Relaxed structures from a DFT study of Sb on Si's site next to interstitial Si in Si (Fd-3m)

They can include metastable forms, forms that only their symmetry keeps from distorting, and reference structures, such as a clean host or a free molecule. Many lattices were held, and may come from another functional. Learned potentials proposed many of the starting structures, and made any amorphous part.

A supercell with the defect (1 Sb and 216 Si atoms, net moment 1 μB), relaxed in HSE06:
217
Lattice="16.3327 0 0 0 0 16.3327 0 -16.3327 0" pbc="T T T"
Si 0.683 -15.651 0.683
Si 6.17 -15.657 0.726
Si 11.578 -15.652 0.673
Si 3.414 -12.921 0.691
Si 8.854 -12.942 0.699
Si 14.293 -12.937 0.675
Si 0.687 -10.189 0.689
Si 6.132 -10.21 0.688
Si 11.569 -10.228 0.696
Si 3.408 -7.486 0.688
Si 8.848 -7.487 0.683
Si 14.289 -7.474 0.672
Si 0.675 -4.801 0.713
Si 6.124 -4.762 0.679
Si 11.571 -4.749 0.675
Si 3.396 -2.042 0.676
Si 8.849 -2.037 0.674
Si 14.301 -2.033 0.66
Si 15.652 -14.292 2.043
Si 2.047 -11.561 2.044
Si 7.491 -11.576 2.047
Si 4.769 -8.85 2.044
Si 10.205 -8.859 2.04
Si 15.649 -8.841 2.027
Si 7.484 -6.126 2.04
Si 12.923 -6.131 2.021
Si 4.764 -3.397 2.034
Si 10.2 -3.395 2.035
Si 15.651 -3.4 2.034
Si 2.042 -0.681 2.044
Si 12.937 -0.681 2.035
Si 4.774 -14.294 2.05
Si 10.223 -14.305 2.059
Si 12.932 -11.595 2.055
Si 2.048 -6.136 2.054
Si 7.535 -0.682 2.09
Si 14.295 -15.659 3.407
Si 3.4 -15.648 3.407
Si 11.583 -12.961 3.435
Si 0.68 -12.922 3.396
Si 6.144 -12.942 3.41
Si 3.416 -10.215 3.405
Si 8.851 -10.219 3.407
Si 14.29 -10.205 3.386
Si 0.686 -7.502 3.375
Si 6.127 -7.487 3.403
Si 11.564 -7.49 3.388
Si 3.409 -4.757 3.398
Si 8.842 -4.761 3.397
Si 14.292 -4.793 3.364
Si 0.677 -2.042 3.406
Si 6.118 -2.037 3.403
Si 11.567 -2.041 3.393
Si 8.913 -15.668 3.469
Si 15.66 -11.545 4.748
Si 12.923 -8.853 4.748
Si 2.058 -8.823 4.731
Si 15.648 -6.164 4.718
Si 10.194 -6.14 4.75
Si 12.9 -3.465 4.692
Si 2.031 -14.285 4.762
Si 7.503 -14.305 4.78
Si 12.959 -14.317 4.812
Si 4.779 -11.583 4.762
Si 10.213 -11.584 4.768
Si 7.485 -8.858 4.76
Si 4.771 -6.115 4.759
Si 2.04 -3.409 4.759
Si 7.479 -3.396 4.754
Si 4.752 -0.681 4.773
Si 15.637 -0.697 4.773
Si 10.3 -0.685 4.857
Si 14.29 -2.175 6.032
Si 6.116 -15.652 6.135
Si 0.66 -15.639 6.125
Si 8.881 -12.963 6.139
Si 3.404 -12.924 6.121
Si 14.297 -12.889 6.12
Si 6.143 -10.23 6.125
Si 11.562 -10.204 6.117
Si 0.683 -10.145 6.074
Si 3.427 -7.495 6.111
Si 8.833 -7.49 6.119
Si 14.279 -7.489 6.104
Si 0.71 -4.854 6.06
Si 6.12 -4.751 6.126
Si 11.548 -4.784 6.105
Si 3.378 -2.036 6.137
Si 8.837 -2.041 6.122
Si 11.729 -15.711 6.284
Si 2.111 -11.423 7.398
Si 15.653 -3.533 7.367
Si 4.741 -14.302 7.501
Si 10.259 -14.318 7.515
Si 15.744 -14.149 7.461
Si 7.501 -11.597 7.487
Si 12.931 -11.542 7.486
Si 10.193 -8.853 7.478
Si 4.799 -8.838 7.473
Si 15.649 -8.828 7.47
Si 2.062 -6.152 7.47
Si 7.466 -6.131 7.478
Si 12.909 -6.141 7.465
Si 10.136 -3.465 7.457
Si 4.748 -3.397 7.489
Si 1.991 -0.675 7.49
Si 7.478 -0.682 7.493
Si 13.034 -0.982 7.588
Si 0.767 -12.722 8.734
Si 0.538 -2.061 8.725
Si 6.119 -12.938 8.849
Si 3.441 -10.157 8.844
Si 8.831 -10.205 8.846
Si 14.287 -10.175 8.843
Si 0.679 -7.48 8.837
Si 6.118 -7.475 8.843
Si 11.548 -7.49 8.835
Si 3.377 -4.756 8.838
Si 8.808 -4.793 8.848
Si 14.266 -4.789 8.822
Si 11.476 -2.173 8.846
Si 3.358 -15.659 8.871
Si 8.851 -15.659 8.852
Si 11.564 -12.887 8.853
Si 6.104 -2.034 8.857
Si 14.753 -1.005 9.304
Si 14.854 -15.055 9.412
Si 2.129 -14.053 10.089
Si 7.486 -14.293 10.208
Si 4.793 -11.534 10.204
Si 10.193 -11.545 10.216
Si 15.652 -11.524 10.204
Si 2.047 -8.826 10.203
Si 7.472 -8.841 10.204
Si 12.914 -8.828 10.205
Si 10.163 -6.163 10.203
Si 4.754 -6.112 10.2
Si 15.639 -6.127 10.195
Si 12.814 -3.53 10.209
Si 1.969 -3.37 10.162
Si 7.478 -3.4 10.207
Si 4.74 -0.679 10.234
Si 10.216 -0.696 10.193
Si 12.903 -14.146 10.301
Si 0.155 -14.727 11.051
Si 14.173 -2.056 11.425
Sb 0.577 -0.778 11.446
Si 11.568 -15.637 11.549
Si 0.659 -4.752 11.545
Si 6.126 -15.653 11.571
Si 3.443 -12.856 11.59
Si 8.84 -12.922 11.568
Si 0.681 -10.176 11.569
Si 6.134 -10.189 11.575
Si 11.516 -10.143 11.571
Si 3.398 -7.466 11.568
Si 8.819 -7.5 11.574
Si 14.282 -7.48 11.567
Si 11.505 -4.851 11.597
Si 6.158 -4.802 11.564
Si 3.465 -2.138 11.581
Si 8.849 -2.042 11.566
Si 14.178 -12.717 11.654
Si 4.783 -14.268 12.923
Si 10.205 -14.284 12.921
Si 7.488 -11.56 12.936
Si 2.048 -11.523 12.936
Si 4.765 -8.828 12.928
Si 10.175 -8.82 12.946
Si 15.648 -8.826 12.935
Si 2.033 -6.102 12.921
Si 7.498 -6.136 12.937
Si 12.916 -6.149 12.948
Si 4.818 -3.473 12.928
Si 10.203 -3.408 12.929
Si 15.61 -3.367 12.854
Si 7.489 -0.681 12.931
Si 12.935 -0.672 12.878
Si 15.528 -14.047 13.022
Si 12.841 -11.421 12.999
Si 2.313 -0.891 13.201
Si 14.313 -15.656 14.248
Si 8.851 -15.648 14.289
Si 0.702 -12.854 14.333
Si 6.136 -12.921 14.301
Si 11.566 -12.924 14.292
Si 3.412 -10.182 14.301
Si 8.85 -10.214 14.304
Si 14.289 -10.156 14.33
Si 0.68 -7.466 14.286
Si 6.131 -7.486 14.297
Si 11.557 -7.492 14.314
Si 3.409 -4.777 14.297
Si 8.842 -4.757 14.297
Si 14.284 -4.751 14.263
Si 6.121 -2.042 14.285
Si 11.582 -2.034 14.265
Si 3.475 -15.587 14.363
Si 0.691 -2.135 14.353
Si 12.944 -14.301 15.631
Si 15.645 -6.111 15.64
Si 12.934 -3.395 15.636
Si 10.218 -0.68 15.64
Si 15.678 -0.677 15.629
Si 2.035 -14.268 15.671
Si 7.494 -14.294 15.663
Si 4.767 -11.56 15.655
Si 10.206 -11.583 15.666
Si 15.649 -11.534 15.682
Si 7.489 -8.851 15.657
Si 2.04 -8.828 15.653
Si 12.918 -8.836 15.686
Si 4.769 -6.132 15.657
Si 10.203 -6.114 15.66
Si 2.039 -3.471 15.704
Si 7.478 -3.396 15.653
Si 4.805 -0.673 15.693
